Relaxed structures: Fm-3m Pt(100) on Fm-3m CsF(100)

9 cells of Pt(100) on 4 of CsF(100), with [01-1] along [011]; the film is strained by +0.8% and +0.8% in the plane and −1.3% along its normal. The learned potential PET-MAD placed the film on the substrate, for up to three pairs of terminations. DFT then relaxed up to 6 Å on each side of the interface, with the rest of the substrate held and the rest of the film rigid, and the same atoms of each slab alone.

The interface (Cs28F28Pt54), relaxed in r2SCAN+rVV10:
110
Lattice="8.4155 0 0 0 8.4155 0 0 0 44.8" pbc="T T F"
Cs 4.205 0.002 6.998
Cs 8.413 0.002 6.998
Cs 4.205 4.209 6.998
Cs 8.413 4.209 6.998
F 2.099 2.104 7.109
F 6.307 2.104 7.109
F 2.099 6.312 7.109
F 6.307 6.312 7.109
F 4.207 0.008 9.942
F 8.414 0.008 9.942
F 4.207 4.216 9.942
F 8.414 4.216 9.942
Cs 2.111 2.112 10.012
Cs 6.319 2.112 10.012
Cs 2.111 6.32 10.012
Cs 6.319 6.32 10.012
Cs 0 0 13.001
Cs 4.208 0 13.001
F 2.104 2.104 13.001
F 6.312 2.104 13.001
Cs 0 4.208 13.001
Cs 4.208 4.208 13.001
F 2.104 6.312 13.001
F 6.312 6.312 13.001
F 0 0 15.976
F 4.208 0 15.976
Cs 2.104 2.104 15.976
Cs 6.312 2.104 15.976
F 0 4.208 15.976
F 4.208 4.208 15.976
Cs 2.104 6.312 15.976
Cs 6.312 6.312 15.976
Cs 0 0 18.951
Cs 4.208 0 18.951
F 2.104 2.104 18.951
F 6.312 2.104 18.951
Cs 0 4.208 18.951
Cs 4.208 4.208 18.951
F 2.104 6.312 18.951
F 6.312 6.312 18.951
Cs 2.105 2.117 21.878
Cs 2.106 6.289 21.879
F 4.263 8.411 21.947
F 8.36 8.41 21.947
Cs 6.312 2.085 21.965
F 4.302 4.203 21.965
F 8.322 4.204 21.968
Cs 6.311 6.32 21.963
F 2.131 2.172 24.635
F 2.131 6.228 24.636
Cs 0.18 8.409 25.021
Cs 4.085 8.407 25.022
Cs 0.075 4.2 25.066
Cs 4.173 4.199 25.066
F 6.355 1.839 25.807
F 6.357 6.571 25.816
Pt 6.351 1.435 27.915
Pt 6.353 7.001 27.917
Pt 0.791 1.429 28.219
Pt 3.513 1.429 28.22
Pt 0.792 6.992 28.219
Pt 3.513 6.992 28.22
Pt 0.777 4.21 28.292
Pt 3.534 4.21 28.294
Pt 6.364 4.211 28.276
Pt 5.032 0.002 29.975
Pt 7.704 0.002 29.983
Pt 2.156 0.002 30.142
Pt 4.983 2.76 30.104
Pt 7.745 2.759 30.104
Pt 4.983 5.66 30.104
Pt 7.746 5.661 30.104
Pt 2.155 2.801 30.19
Pt 2.156 5.618 30.19
Pt 0.732 1.387 32.03
Pt 3.583 1.386 32.028
Pt 6.365 1.384 32.029
Pt 6.366 4.21 32.015
Pt 0.733 7.032 32.031
Pt 3.583 7.032 32.029
Pt 6.365 7.034 32.029
Pt 0.735 4.209 32.052
Pt 3.58 4.209 32.051
Pt 2.157 0.001 33.941
Pt 4.963 0.001 33.941
Pt 7.768 0.001 33.941
Pt 2.157 2.806 33.941
Pt 4.963 2.806 33.941
Pt 7.768 2.806 33.941
Pt 2.157 5.612 33.941
Pt 4.963 5.612 33.941
Pt 7.768 5.612 33.941
Pt 0.756 1.403 35.876
Pt 3.561 1.403 35.876
Pt 6.367 1.403 35.876
Pt 0.756 4.209 35.876
Pt 3.561 4.209 35.876
Pt 6.367 4.209 35.876
Pt 0.756 7.014 35.876
Pt 3.561 7.014 35.876
Pt 6.367 7.014 35.876
Pt 2.16 0.003 37.764
Pt 4.965 0.003 37.764
Pt 7.77 0.003 37.764
Pt 2.16 2.808 37.764
Pt 4.965 2.808 37.764
Pt 7.77 2.808 37.764
Pt 2.16 5.613 37.764
Pt 4.965 5.613 37.764
Pt 7.77 5.613 37.764

The strained slab of Fm-3m Pt(100) alone (Pt54), relaxed in r2SCAN+rVV10:
54
Lattice="8.4155 0 0 0 8.4155 0 0 0 23.04" pbc="T T F"
Pt 0.755 1.406 6.747
Pt 3.561 1.406 6.747
Pt 6.366 1.407 6.747
Pt 0.756 4.21 6.747
Pt 3.561 4.211 6.747
Pt 6.366 4.211 6.747
Pt 0.755 7.016 6.747
Pt 3.561 7.016 6.747
Pt 6.366 7.017 6.747
Pt 2.158 0.003 8.647
Pt 4.963 0.004 8.647
Pt 7.769 0.004 8.647
Pt 2.158 2.808 8.648
Pt 4.963 2.809 8.648
Pt 7.769 2.809 8.648
Pt 2.158 5.614 8.647
Pt 4.963 5.614 8.648
Pt 7.769 5.614 8.647
Pt 0.755 1.405 10.57
Pt 3.56 1.405 10.57
Pt 6.365 1.405 10.57
Pt 0.755 4.21 10.57
Pt 3.56 4.21 10.57
Pt 6.365 4.211 10.57
Pt 0.755 7.016 10.57
Pt 3.56 7.016 10.57
Pt 6.365 7.016 10.57
Pt 2.157 0.002 12.485
Pt 4.963 0.002 12.485
Pt 7.768 0.002 12.485
Pt 2.157 2.807 12.485
Pt 4.963 2.807 12.485
Pt 7.768 2.807 12.485
Pt 2.157 5.613 12.485
Pt 4.963 5.613 12.485
Pt 7.768 5.613 12.485
Pt 0.756 1.404 14.421
Pt 3.561 1.404 14.421
Pt 6.367 1.404 14.421
Pt 0.756 4.21 14.421
Pt 3.561 4.21 14.421
Pt 6.367 4.21 14.421
Pt 0.756 7.015 14.421
Pt 3.561 7.015 14.421
Pt 6.367 7.015 14.421
Pt 2.16 0.004 16.308
Pt 4.965 0.004 16.308
Pt 7.77 0.004 16.308
Pt 2.16 2.809 16.308
Pt 4.965 2.809 16.308
Pt 7.77 2.809 16.308
Pt 2.16 5.614 16.308
Pt 4.965 5.614 16.308
Pt 7.77 5.614 16.308
